Relaxed crystal structures

CaMo2O4 (I-4m2), relaxed in r2SCANh:
{"group": "I-4m2", "cell": {"a": 6.792, "c": 7.239}, "sites": [["Ca", "2a", 0, 0, 0], ["Ca", "2c", 0, 0.5, 0.25], ["Mo", "8i", 0.2413, 0, 0.3872], ["O", "8i", 0.1851, 0, 0.6758], ["O", "8i", 0.3153, 0, 0.1018]]}
